Relaxed structures from a DFT study of interstitial C next to interstitial N in Si (Fd-3m)

They can include metastable forms and reference structures, such as a clean host or a free molecule. Learned potentials proposed many of the starting structures, and made any amorphous part.

A periodic cell (CNSi256, charge -1), relaxed in DD-r2SCAN (8.5% exact exchange):
258
Lattice="-10.8755 10.8755 10.8755 10.8755 -10.8755 10.8755 10.8755 10.8755 -10.8755" pbc="T T T"
Si 10.869 10.872 -10.863
Si 12.23 9.511 -6.812
Si 9.504 12.241 -6.808
Si 8.143 8.148 -5.456
Si 13.594 8.144 -5.467
Si 10.869 10.875 -5.46
Si 6.793 6.793 -4.082
Si 12.233 6.753 -4.14
Si 4.081 9.514 -4.078
Si 9.503 9.509 -4.112
Si 6.785 12.237 -4.101
Si 4.082 14.965 -4.077
Si 4.08 4.116 -4.007
Si 13.587 5.401 -2.77
Si 10.862 8.097 -2.812
Si 8.144 10.876 -2.754
Si 5.444 2.727 -2.687
Si 10.873 2.718 -2.719
Si 16.278 2.721 -2.683
Si 8.156 5.439 -2.717
Si 2.719 5.472 -2.667
Si 5.445 8.16 -2.714
Si 2.722 10.879 -2.718
Si 5.448 13.6 -2.722
Si 2.722 16.293 -2.687
Si 12.238 9.423 -1.501
Si 12.231 4.083 -1.365
Si 14.967 6.739 -1.438
Si 9.52 6.805 -1.37
Si 6.811 9.522 -1.362
Si 4.087 12.237 -1.364
Si 9.514 12.227 -1.42
Si 4.082 1.359 -1.34
Si 9.532 1.359 -1.342
Si 14.928 1.358 -1.338
Si 20.381 1.362 -1.335
Si 1.356 4.088 -1.335
Si 6.806 4.086 -1.343
Si 17.663 4.082 -1.343
Si 4.088 6.822 -1.33
Si 1.361 9.541 -1.338
Si 1.359 14.937 -1.342
Si 4.091 17.657 -1.339
Si 1.359 20.387 -1.34
Si 10.874 10.782 -0.192
Si 13.598 8.075 -0.125
Si 5.447 -0.006 0.01
Si 10.888 -0.005 0.007
Si 16.292 -0.003 0.017
Si 2.722 2.724 0.013
Si 8.17 2.725 0.009
Si 13.58 2.726 0.009
Si 19.021 2.724 0.014
Si -0.006 5.448 0.014
Si 16.302 5.446 -0.001
Si 5.453 5.455 0.014
Si 10.881 5.455 -0.002
Si 2.721 8.177 0.017
Si 8.189 8.186 0.009
Si -0.008 10.889 0.009
Si 5.45 10.882 -0.004
Si 2.724 13.582 0.007
Si -0.007 16.3 0.009
Si 2.724 19.022 0.01
Si 12.249 6.821 1.349
Si 1.351 1.367 1.364
Si 6.808 1.361 1.361
Si 12.238 1.36 1.365
Si 17.658 1.362 1.366
Si 4.085 4.09 1.363
Si 9.528 4.092 1.36
Si 14.942 4.091 1.362
Si 1.356 6.811 1.366
Si 6.82 6.819 1.359
Si 4.09 9.529 1.363
Si 9.57 9.561 1.353
Si 1.358 12.232 1.365
Si 6.816 12.232 1.359
Si 4.089 14.94 1.361
Si 1.357 17.661 1.361
Si 2.719 -0.001 2.713
Si 8.171 -0.003 2.711
Si 13.594 -0.003 2.72
Si 19.02 -0.003 2.717
Si -0.018 2.737 2.714
Si 5.448 2.726 2.714
Si 10.889 2.729 2.714
Si 16.301 2.728 2.719
Si 2.721 5.45 2.717
Si 8.176 5.459 2.72
Si 13.589 5.457 2.721
Si -0.01 8.168 2.719
Si 5.454 8.173 2.719
Si 10.913 8.201 2.728
Si 2.721 10.875 2.72
Si 8.19 10.902 2.729
Si -0.011 13.58 2.714
Si 5.451 13.585 2.721
Si 2.721 16.298 2.711
Si -0.008 19.021 2.714
Si 9.525 -4.083 4.089
Si 6.808 -1.364 4.063
Si 12.246 -1.369 4.075
Si 17.656 -1.368 4.067
Si 4.083 1.364 4.064
Si 9.539 1.36 4.058
Si 14.946 1.363 4.076
Si 1.353 4.09 4.068
Si 6.812 4.092 4.065
Si 12.239 4.09 4.083
Si -1.381 6.815 4.072
Si 4.086 6.813 4.067
Si 9.541 6.825 4.072
Si 1.356 9.524 4.076
Si 6.822 9.529 4.076
Si -1.372 12.23 4.083
Si 4.088 12.223 4.075
Si 1.358 14.93 4.058
Si 6.801 14.944 4.089
Si -1.374 17.657 4.065
Si 4.082 17.661 4.063
Si 12.174 9.485 4.25
Si 9.426 12.261 4.201
Si 8.163 -2.719 5.427
Si 13.596 -2.728 5.446
Si 5.45 0 5.408
Si 10.896 0.001 5.422
Si 16.303 -0.001 5.427
Si -2.733 2.73 5.421
Si 2.719 2.725 5.416
Si 8.189 2.728 5.402
Si 13.597 2.727 5.441
Si -0.012 5.451 5.421
Si 5.446 5.451 5.419
Si 10.882 5.451 5.444
Si -2.748 8.171 5.428
Si 2.719 8.166 5.427
Si 8.167 8.166 5.447
Si -0.009 10.872 5.441
Si 5.446 10.873 5.446
Si -2.733 13.587 5.444
Si 2.717 13.573 5.422
Si -5.448 16.302 5.447
Si -0.01 16.28 5.402
Si 5.437 16.306 5.427
Si 10.864 -5.367 5.532
Si 13.586 8.135 5.517
Si -5.417 10.883 5.517
Si 10.803 10.884 5.535
Si 8.085 13.606 5.532
Si 6.841 1.361 6.735
Si 9.503 -6.784 6.835
Si 6.806 -4.088 6.779
Si 4.091 -1.373 6.753
Si 9.543 -1.359 6.773
Si 1.364 1.355 6.766
Si 12.239 1.363 6.797
Si -1.365 4.083 6.776
Si 4.085 4.09 6.763
Si 9.52 4.084 6.793
Si -4.082 6.801 6.802
Si 1.356 6.809 6.774
Si 6.801 6.8 6.794
Si 12.234 6.774 6.848
Si -6.795 9.513 6.841
Si -1.372 9.512 6.799
Si 4.079 9.513 6.797
Si -4.055 12.236 6.848
Si 1.356 12.231 6.797
Si -1.366 14.949 6.793
Si 4.078 14.926 6.773
Si 12.237 -4.032 6.862
Si 9.477 9.514 6.868
Si 6.75 12.232 6.862
Si 5.447 -2.729 8.12
Si 2.735 -0.017 8.098
Si 8.193 0.007 8.106
Si 0.001 2.718 8.114
Si 5.496 2.732 8.063
Si 2.718 5.45 8.121
Si 10.864 -8.146 8.19
Si 8.146 -5.428 8.178
Si 10.873 -2.684 8.193
Si 10.876 2.721 8.157
Si -2.715 5.433 8.153
Si 8.155 5.438 8.158
Si -0.006 8.146 8.154
Si 5.434 8.149 8.161
Si 10.867 8.149 8.188
Si -5.432 8.15 8.181
Si -8.162 10.881 8.182
Si -2.7 10.871 8.189
Si 2.715 10.871 8.157
Si 8.122 10.874 8.209
Si 6.855 -1.374 9.437
Si 4.171 1.356 9.374
Si 9.511 -4.069 9.532
Si 9.51 1.363 9.511
Si -4.05 4.061 9.524
Si 1.367 4.08 9.455
Si 6.789 4.074 9.506
Si -1.342 6.768 9.524
Si 4.072 6.782 9.513
Si 9.508 6.787 9.533
Si -4.063 9.502 9.537
Si 1.356 9.507 9.512
Si 6.771 9.506 9.546
Si 2.812 2.719 10.683
Si 5.519 -0.004 10.75
Si 8.148 -2.708 10.875
Si -2.675 2.698 10.882
Si 8.138 2.713 10.873
Si -5.415 5.418 10.884
Si 0.02 5.393 10.882
Si 5.408 5.404 10.885
Si -2.7 8.133 10.884
Si 2.712 8.143 10.872
Si 8.139 8.141 10.89
Si 1.715 1.003 11.783
Si 4.032 -1.314 11.971
Si 9.485 -6.767 12.242
Si 6.723 -4.005 12.238
Si 9.503 -1.349 12.237
Si 6.773 1.344 12.224
Si 4.033 4.024 12.228
Si 9.502 4.066 12.235
Si -4.044 6.762 12.25
Si 1.362 6.777 12.234
Si 6.774 6.773 12.234
Si -6.788 9.506 12.24
Si -1.346 9.504 12.236
Si 4.064 9.504 12.239
Si 9.504 9.508 12.238
Si -1.279 3.997 12.28
N 2.873 -0.155 12.456
C 1.191 1.527 13.393
Si 8.107 -5.389 13.584
Si 5.315 -2.597 13.559
Si 8.137 0.004 13.596
Si 5.393 2.681 13.603
Si -2.671 5.389 13.602
Si 2.692 5.404 13.605
Si 8.135 5.418 13.595
Si -5.418 8.136 13.587
Si 0.009 8.142 13.596
Si 5.42 8.139 13.595
Si -0.013 2.731 13.853
Si 2.371 0.347 14.044
Si 6.779 -6.776 14.948
Si 6.769 4.053 14.948
Si 4.052 -4.035 14.952
Si 6.753 -1.334 14.952
Si 4.065 6.772 14.951
Si 4.109 1.42 15.125
Si 1.332 4.168 15.076
Si 5.422 -5.409 16.304
Si 2.71 2.791 16.411
Si 1.346 1.372 17.714

A periodic cell (CNSi256, net moment 1 μB), relaxed in r2SCAN:
258
Lattice="-10.8885 10.8885 10.8885 10.8885 -10.8885 10.8885 10.8885 10.8885 -10.8885" pbc="T T T"
Si 12.238 9.526 -6.832
Si 9.501 12.259 -6.835
Si 8.138 8.164 -5.472
Si 13.597 8.153 -5.482
Si 10.852 10.888 -5.497
Si 5.437 5.483 -5.392
Si 5.445 16.322 -5.411
Si 9.537 4.093 -4.063
Si 6.805 6.833 -4.056
Si 12.238 6.794 -4.117
Si 9.487 9.533 -4.136
Si 6.804 12.253 -4.084
Si 4.078 14.962 -4.063
Si 4.083 4.123 -4.026
Si 13.594 5.38 -2.802
Si 10.823 8.15 -2.802
Si 5.444 2.733 -2.694
Si 10.894 2.721 -2.71
Si 16.335 2.727 -2.728
Si 2.713 5.474 -2.689
Si 8.165 5.451 -2.71
Si 5.442 8.187 -2.706
Si 8.17 10.891 -2.728
Si 5.444 13.603 -2.713
Si 2.71 16.321 -2.706
Si 14.969 6.719 -1.489
Si 12.163 9.526 -1.489
Si 14.983 1.367 -1.356
Si 20.402 1.367 -1.351
Si 12.255 4.084 -1.364
Si 9.528 6.812 -1.364
Si 6.811 9.539 -1.356
Si 4.079 12.244 -1.359
Si 6.811 14.958 -1.351
Si 4.076 17.683 -1.351
Si 1.35 20.41 -1.351
Si 4.079 1.365 -1.347
Si 9.537 1.365 -1.346
Si 1.349 4.097 -1.349
Si 6.808 4.093 -1.346
Si 4.082 6.827 -1.342
Si 13.579 8.136 -0.257
Si 5.444 0.001 0.006
Si 10.901 0.002 0.008
Si 16.332 0.001 0.001
Si 21.766 0.002 0.002
Si 2.715 2.732 0.005
Si 8.183 2.739 0.007
Si 13.619 2.73 0
Si 5.446 5.458 0.008
Si 10.928 5.484 -0.003
Si 2.713 8.18 0.005
Si 8.174 8.175 0
Si 5.445 10.889 0.001
Si 2.713 13.601 -0.001
Si 5.445 16.322 0.002
Si 2.704 19.038 0.005
Si 12.317 6.873 1.33
Si 1.35 1.367 1.357
Si 6.813 1.37 1.357
Si 12.26 1.369 1.362
Si 17.681 1.37 1.357
Si 4.081 4.093 1.36
Si 9.555 4.112 1.353
Si 14.974 4.096 1.362
Si 1.35 6.818 1.361
Si 6.813 6.817 1.362
Si 4.082 9.531 1.359
Si 9.54 9.53 1.362
Si 1.352 12.242 1.361
Si 6.814 12.237 1.357
Si 4.08 14.959 1.354
Si 1.332 17.665 1.354
Si 2.717 0.003 2.709
Si 8.176 0.006 2.712
Si 13.62 0.004 2.718
Si 19.035 0.001 2.706
Si -0.014 2.734 2.71
Si 5.449 2.732 2.712
Si 10.904 2.741 2.716
Si 16.327 2.732 2.727
Si 2.717 5.457 2.713
Si 8.185 5.461 2.716
Si 13.631 5.48 2.716
Si -0.014 8.172 2.725
Si 5.447 8.176 2.718
Si 10.923 8.187 2.716
Si 2.716 10.878 2.718
Si 8.175 10.884 2.727
Si -0.005 13.603 2.725
Si 5.445 13.591 2.706
Si 2.717 16.323 2.708
Si -0.011 19.05 2.708
Si -2.633 10.896 2.846
Si 14.969 -4.086 4.089
Si 6.81 -1.362 4.062
Si 12.261 -1.361 4.071
Si 17.673 -1.358 4.067
Si 4.082 1.366 4.062
Si 9.539 1.372 4.066
Si 14.968 1.368 4.088
Si 1.353 4.095 4.065
Si 6.815 4.096 4.067
Si 12.262 4.108 4.077
Si -1.366 6.809 4.093
Si 4.082 6.817 4.071
Si 9.551 6.819 4.077
Si 1.357 9.526 4.089
Si 6.812 9.524 4.088
Si 4.085 12.229 4.067
Si 6.814 14.945 4.053
Si 1.36 14.966 4.071
Si -1.368 17.693 4.071
Si 4.081 17.683 4.057
Si -3.99 9.535 4.215
Si -1.298 12.268 4.165
Si -4.065 15.035 4.165
Si 10.887 -5.444 5.444
Si 8.176 -2.728 5.411
Si 13.608 -2.721 5.445
Si 5.441 -0.003 5.414
Si 10.902 0.004 5.419
Si 16.329 0.004 5.444
Si -2.726 2.728 5.441
Si 2.716 2.732 5.411
Si 8.172 2.729 5.423
Si 13.605 2.732 5.448
Si 0 5.444 5.444
Si 10.891 5.448 5.448
Si 5.448 5.459 5.419
Si 2.723 8.165 5.445
Si 8.175 8.161 5.447
Si 5.447 10.885 5.444
Si 2.719 13.582 5.416
Si -0.01 16.324 5.426
Si 5.443 16.297 5.392
Si -2.667 8.15 5.533
Si -5.429 10.904 5.498
Si 0.038 10.882 5.496
Si 10.877 10.89 5.477
Si -2.711 13.622 5.481
Si 6.817 -4.13 6.726
Si 1.314 1.373 6.726
Si 9.526 -6.803 6.807
Si 12.245 -4.079 6.809
Si 4.07 -1.374 6.752
Si 9.545 -1.365 6.763
Si 14.968 -1.357 6.806
Si 6.806 1.362 6.764
Si 12.237 1.365 6.806
Si -1.36 4.083 6.807
Si 4.079 4.102 6.763
Si 9.523 4.079 6.802
Si -4.078 6.794 6.839
Si 1.364 6.802 6.809
Si 6.809 6.794 6.806
Si 12.244 6.8 6.826
Si -6.801 9.532 6.836
Si 4.087 9.524 6.806
Si 9.517 9.523 6.826
Si 6.808 12.249 6.805
Si -4.07 12.264 6.846
Si 1.388 12.25 6.832
Si 4.088 14.932 6.753
Si -1.321 9.528 6.863
Si 5.439 -2.796 8.048
Si 2.647 -0.005 8.048
Si 8.184 -0.002 8.1
Si 5.441 2.74 8.1
Si 10.876 -8.159 8.185
Si 8.16 -5.436 8.158
Si 10.879 -2.715 8.161
Si 13.603 0.004 8.163
Si 0.007 2.717 8.158
Si 10.861 2.709 8.176
Si -2.715 5.432 8.185
Si 2.729 5.436 8.161
Si 8.153 5.417 8.176
Si -5.444 8.161 8.188
Si 0.029 8.158 8.2
Si 5.447 8.16 8.163
Si 10.876 8.155 8.183
Si -8.173 10.889 8.188
Si -2.711 10.889 8.194
Si 2.742 10.886 8.183
Si 8.158 10.889 8.176
Si 6.839 -1.447 9.35
Si 3.997 1.395 9.35
Si 6.797 -6.788 9.526
Si 9.508 -4.063 9.529
Si 12.24 -1.356 9.524
Si 9.488 1.339 9.535
Si -1.344 1.354 9.526
Si 6.782 4.044 9.535
Si 1.381 4.064 9.529
Si 12.228 4.067 9.534
Si -1.348 6.794 9.54
Si 4.088 6.797 9.524
Si 9.51 6.785 9.534
Si -4.08 9.523 9.542
Si 1.382 9.527 9.546
Si 6.799 9.524 9.53
Si 5.117 -0.327 10.427
Si 8.152 -8.154 10.889
Si 5.425 -5.423 10.879
Si 10.871 -5.427 10.889
Si 8.136 -2.691 10.884
Si 0.021 -0.019 10.879
Si 10.875 -0.003 10.888
Si 8.053 2.61 10.926
Si -2.71 2.708 10.889
Si 2.753 2.692 10.884
Si 0.017 5.427 10.889
Si 5.441 5.432 10.888
Si 10.842 5.399 10.899
Si -2.713 8.16 10.893
Si 2.736 8.158 10.894
Si 8.156 8.158 10.888
C 3.911 -1.532 11.112
N 5.608 0.164 12.023
Si 9.51 -6.788 12.249
Si -1.344 4.067 12.249
Si -4.077 6.795 12.245
Si 1.373 6.794 12.249
Si 6.797 6.797 12.25
Si -6.814 9.52 12.244
Si -1.352 9.526 12.248
Si 4.086 9.527 12.248
Si 9.514 9.525 12.243
Si 6.778 -4.047 12.253
Si 9.51 -1.343 12.261
Si 1.397 1.334 12.253
Si 9.46 4.016 12.252
Si 4.1 4.067 12.261
Si 6.774 1.33 12.518
Si 4.465 -0.979 12.74
Si 8.147 -5.422 13.607
Si 0.021 2.704 13.607
Si -2.711 5.431 13.598
Si 2.727 5.43 13.614
Si 8.158 5.44 13.614
Si -5.442 8.161 13.597
Si 0.013 8.161 13.601
Si 5.434 8.161 13.606
Si 5.452 2.812 13.734
Si 5.549 -2.739 13.79
Si 2.704 0.105 13.79
Si 6.799 -6.794 14.975
Si 4.085 -4.086 15.027
Si 1.358 -1.358 15.027
Si -1.351 1.355 14.976
Si 1.364 4.079 14.982
Si -1.35 6.798 14.954
Si 4.09 1.455 15.103
Si -2.717 2.719 16.33
Si 2.723 -2.72 16.373
Si 2.705 2.778 16.421
Si 1.349 1.367 17.728

A periodic cell (CNSi256, charge -1), relaxed in r2SCAN:
258
Lattice="-10.8885 10.8885 10.8885 10.8885 -10.8885 10.8885 10.8885 10.8885 -10.8885" pbc="T T T"
Si 10.882 10.885 -10.876
Si 12.244 9.522 -6.82
Si 9.515 12.255 -6.816
Si 8.153 8.158 -5.463
Si 13.61 8.153 -5.474
Si 10.882 10.888 -5.466
Si 8.153 13.622 -5.461
Si 6.802 6.801 -4.087
Si 12.247 6.761 -4.145
Si 4.085 9.526 -4.083
Si 9.515 9.52 -4.117
Si 6.793 12.252 -4.106
Si 4.087 14.983 -4.082
Si 4.085 4.122 -4.012
Si 13.603 5.407 -2.773
Si 10.875 8.107 -2.814
Si 8.154 10.889 -2.757
Si 5.451 2.73 -2.69
Si 10.886 2.721 -2.722
Si 16.297 2.724 -2.686
Si 8.166 5.445 -2.721
Si 2.723 5.478 -2.67
Si 5.451 8.17 -2.718
Si 2.726 10.892 -2.721
Si 5.454 13.616 -2.725
Si 2.726 16.313 -2.69
Si 12.253 9.435 -1.503
Si 12.246 4.088 -1.366
Si 14.985 6.746 -1.44
Si 9.531 6.813 -1.372
Si 6.819 9.533 -1.364
Si 9.525 12.242 -1.422
Si 4.091 12.252 -1.365
Si 4.087 1.36 -1.341
Si 9.543 1.36 -1.343
Si 14.946 1.359 -1.339
Si 20.405 1.364 -1.336
Si 1.358 4.093 -1.336
Si 6.814 4.091 -1.344
Si 17.684 4.087 -1.345
Si 4.092 6.83 -1.331
Si 1.362 9.553 -1.339
Si 1.361 14.955 -1.343
Si 4.096 17.678 -1.341
Si 1.361 20.411 -1.341
Si 10.886 10.794 -0.192
Si 13.614 8.084 -0.125
Si 5.454 -0.006 0.01
Si 10.901 -0.005 0.008
Si 16.312 -0.003 0.017
Si 2.725 2.728 0.013
Si 8.179 2.728 0.009
Si 13.596 2.729 0.009
Si 19.043 2.727 0.014
Si -0.006 5.455 0.014
Si 5.459 5.461 0.014
Si 10.894 5.462 -0.002
Si 16.321 5.452 -0.001
Si 2.724 8.187 0.017
Si 8.199 8.195 0.009
Si -0.008 10.902 0.009
Si 5.457 10.895 -0.004
Si 2.727 13.598 0.008
Si -0.007 16.319 0.009
Si 2.727 19.044 0.01
Si 1.353 1.369 1.366
Si 6.816 1.362 1.362
Si 12.252 1.361 1.367
Si 17.679 1.364 1.368
Si 4.09 4.095 1.364
Si 9.54 4.097 1.361
Si 14.96 4.095 1.364
Si 1.358 6.819 1.368
Si 6.829 6.827 1.36
Si 12.264 6.829 1.35
Si 4.094 9.541 1.365
Si 9.58 9.571 1.355
Si 1.36 12.246 1.367
Si 6.824 12.247 1.361
Si 4.094 14.958 1.362
Si 1.359 17.682 1.362
Si 2.722 -0.001 2.716
Si 8.181 -0.003 2.714
Si 13.61 -0.003 2.723
Si 19.042 -0.003 2.72
Si -0.019 2.74 2.717
Si 5.455 2.73 2.717
Si 10.902 2.733 2.717
Si 16.32 2.732 2.723
Si 2.724 5.456 2.72
Si 8.186 5.465 2.723
Si 13.606 5.463 2.724
Si -0.01 8.178 2.723
Si 5.461 8.183 2.722
Si 10.926 8.21 2.731
Si 2.724 10.888 2.723
Si 8.199 10.914 2.732
Si -0.011 13.596 2.717
Si 5.458 13.601 2.724
Si 2.725 16.317 2.714
Si -0.008 19.044 2.717
Si 9.536 -4.088 4.093
Si 6.816 -1.365 4.068
Si 12.261 -1.371 4.08
Si 17.677 -1.37 4.072
Si 4.087 1.366 4.069
Si 9.551 1.362 4.063
Si 14.963 1.364 4.081
Si 1.355 4.095 4.073
Si 6.82 4.097 4.069
Si 12.254 4.095 4.088
Si -1.383 6.823 4.077
Si 4.091 6.821 4.072
Si 9.552 6.833 4.077
Si 1.357 9.535 4.081
Si 6.83 9.54 4.081
Si -1.374 12.245 4.088
Si 4.092 12.238 4.08
Si 1.359 14.948 4.063
Si 6.809 14.962 4.093
Si -1.375 17.678 4.07
Si 4.087 17.682 4.068
Si 9.437 12.275 4.205
Si 12.188 9.495 4.255
Si 8.173 -2.722 5.433
Si 5.457 0 5.415
Si 10.909 0.001 5.428
Si 16.322 -0.001 5.433
Si 2.722 2.728 5.423
Si 8.198 2.731 5.408
Si 13.613 2.73 5.448
Si -0.012 5.457 5.427
Si 5.452 5.457 5.426
Si -2.752 8.181 5.435
Si 2.722 8.176 5.433
Si -0.009 10.885 5.448
Si 2.72 13.589 5.428
Si -0.01 16.3 5.408
Si 5.443 16.325 5.433
Si 10.876 -5.374 5.538
Si 13.612 -2.731 5.452
Si 10.895 5.457 5.451
Si 13.602 8.145 5.523
Si 8.177 8.176 5.453
Si -5.423 10.896 5.523
Si 5.452 10.886 5.452
Si 10.816 10.897 5.543
Si -2.736 13.603 5.451
Si 8.095 13.622 5.538
Si -5.454 16.321 5.453
Si 6.849 1.363 6.744
Si 9.514 -6.792 6.843
Si 6.814 -4.092 6.787
Si 4.096 -1.375 6.762
Si 9.554 -1.361 6.781
Si 1.365 1.356 6.774
Si 12.253 1.364 6.805
Si -1.366 4.088 6.784
Si 4.09 4.095 6.772
Si 9.531 4.089 6.801
Si -4.087 6.809 6.81
Si 1.358 6.817 6.783
Si 6.809 6.808 6.802
Si -6.803 9.525 6.849
Si -1.373 9.523 6.807
Si 4.084 9.525 6.805
Si 1.357 12.245 6.805
Si 4.082 14.944 6.781
Si -1.368 14.967 6.801
Si 12.252 -4.037 6.869
Si 12.248 6.782 6.856
Si 9.488 9.525 6.876
Si 6.759 12.247 6.869
Si -4.06 12.25 6.856
Si 5.454 -2.732 8.13
Si 2.738 -0.017 8.108
Si 8.203 0.007 8.115
Si 0.001 2.721 8.124
Si 5.503 2.735 8.074
Si 2.721 5.456 8.131
Si 10.877 -8.156 8.2
Si 8.156 -5.435 8.188
Si 10.886 -2.687 8.202
Si 10.889 2.724 8.166
Si -2.718 5.44 8.163
Si 8.164 5.444 8.168
Si -5.438 8.16 8.191
Si -0.006 8.156 8.164
Si 5.44 8.159 8.171
Si 10.88 8.159 8.198
Si -8.172 10.894 8.192
Si -2.703 10.884 8.198
Si 2.718 10.884 8.167
Si 8.132 10.887 8.218
Si 6.864 -1.375 9.448
Si 4.175 1.357 9.386
Si 9.523 -4.074 9.544
Si 9.522 1.364 9.522
Si -4.055 4.065 9.536
Si 1.368 4.085 9.466
Si 6.797 4.079 9.517
Si -1.344 6.776 9.536
Si 4.077 6.791 9.524
Si 9.519 6.795 9.544
Si -4.068 9.514 9.548
Si 1.358 9.518 9.523
Si 6.78 9.518 9.557
Si 2.816 2.724 10.697
Si 5.526 -0.004 10.763
Si 8.158 -2.712 10.888
Si -2.678 2.701 10.895
Si 8.148 2.716 10.886
Si -5.422 5.425 10.897
Si 0.02 5.4 10.895
Si 5.415 5.411 10.897
Si -2.703 8.143 10.897
Si 2.715 8.153 10.885
Si 8.149 8.151 10.902
Si 1.718 1.003 11.794
Si 4.039 -1.318 11.985
Si 6.781 1.346 12.239
Si 4.039 4.03 12.243
Si 9.513 4.07 12.25
Si 1.363 6.786 12.249
Si 6.783 6.781 12.249
Si 9.496 -6.775 12.257
Si 6.731 -4.01 12.252
Si 9.514 -1.35 12.252
Si -1.281 4.003 12.294
Si -4.049 6.77 12.264
Si -6.796 9.517 12.254
Si -1.348 9.516 12.251
Si 4.069 9.515 12.253
Si 9.515 9.52 12.253
N 2.878 -0.157 12.472
C 1.192 1.53 13.408
Si 8.117 -5.395 13.6
Si 5.322 -2.6 13.575
Si 8.147 0.004 13.612
Si 5.4 2.684 13.619
Si -2.674 5.396 13.618
Si 2.696 5.411 13.621
Si 8.145 5.424 13.611
Si -5.425 8.146 13.603
Si 5.427 8.149 13.611
Si 0.009 8.152 13.612
Si -0.015 2.736 13.869
Si 2.375 0.346 14.063
Si 6.787 -6.784 14.966
Si 4.057 -4.04 14.97
Si 6.761 -1.336 14.97
Si 6.777 4.058 14.966
Si 4.07 6.78 14.969
Si 4.115 1.422 15.144
Si 1.335 4.173 15.094
Si 5.429 -5.415 16.323
Si 2.713 2.794 16.431
Si 1.348 1.374 17.737
